Relaxed point defects in NbC (Fm-3m)

Each is one defect in a periodic cell, named by the atoms that it adds and removes. Nearby atoms may have rearranged, and its site needn't be the most stable one. Unless it was free, the lattice is the bulk crystal's, which may come from another functional.

One C vacancy (C26Nb27), relaxed in r2SCAN:
53
Lattice="6.7226 0 -6.7226 -6.7226 -6.7226 0 0 6.7226 -6.7226" pbc="T T T"
Nb 0.019 0.019 -13.426
Nb 4.462 4.462 -13.426
C 0.005 0.005 -11.204
C 4.477 4.477 -11.204
Nb 6.693 4.512 -11.204
Nb 4.512 6.693 -11.204
C -0.005 -2.236 -8.958
C -2.236 -0.005 -8.958
Nb 0.019 0.019 -8.983
C 2.241 0.005 -8.968
Nb 4.462 0.019 -8.983
C 0.005 2.241 -8.968
C 4.477 2.241 -8.968
Nb 0.019 4.462 -8.983
C 2.241 4.477 -8.968
Nb 4.462 4.462 -8.983
Nb 2.241 -2.211 -8.933
Nb -2.211 2.241 -8.933
Nb 2.241 2.241 -8.871
Nb 6.693 2.241 -8.933
Nb 2.241 6.693 -8.933
Nb 2.241 -0.03 -6.753
Nb -0.03 2.241 -6.753
Nb 4.512 2.241 -6.753
Nb 2.241 4.512 -6.753
C 0.005 -4.482 -6.718
Nb 0.019 -2.26 -6.703
C -2.236 -2.236 -6.728
C 2.241 -2.246 -6.718
C -4.482 0.005 -6.718
Nb -2.26 0.019 -6.703
C -0.005 -0.005 -6.728
C 4.487 -0.005 -6.728
C -2.246 2.241 -6.718
C 2.241 2.241 -6.728
C -0.005 4.487 -6.728
C -2.236 -4.482 -4.482
Nb -0.093 -4.482 -4.482
C -4.482 -2.236 -4.482
Nb -2.211 -2.211 -4.482
C 0.005 -2.246 -4.482
Nb 2.241 -2.148 -4.482
Nb -4.482 -0.093 -4.482
C -2.246 0.005 -4.482
Nb -0.03 -0.03 -4.482
C 2.241 -0.005 -4.482
Nb -2.148 2.241 -4.482
C -0.005 2.241 -4.482
Nb 2.241 2.241 -4.482
C -4.482 -4.482 -2.236
C -2.236 -2.236 -2.236
C -0.005 -0.005 -2.236
Nb -4.482 -4.482 -0.093
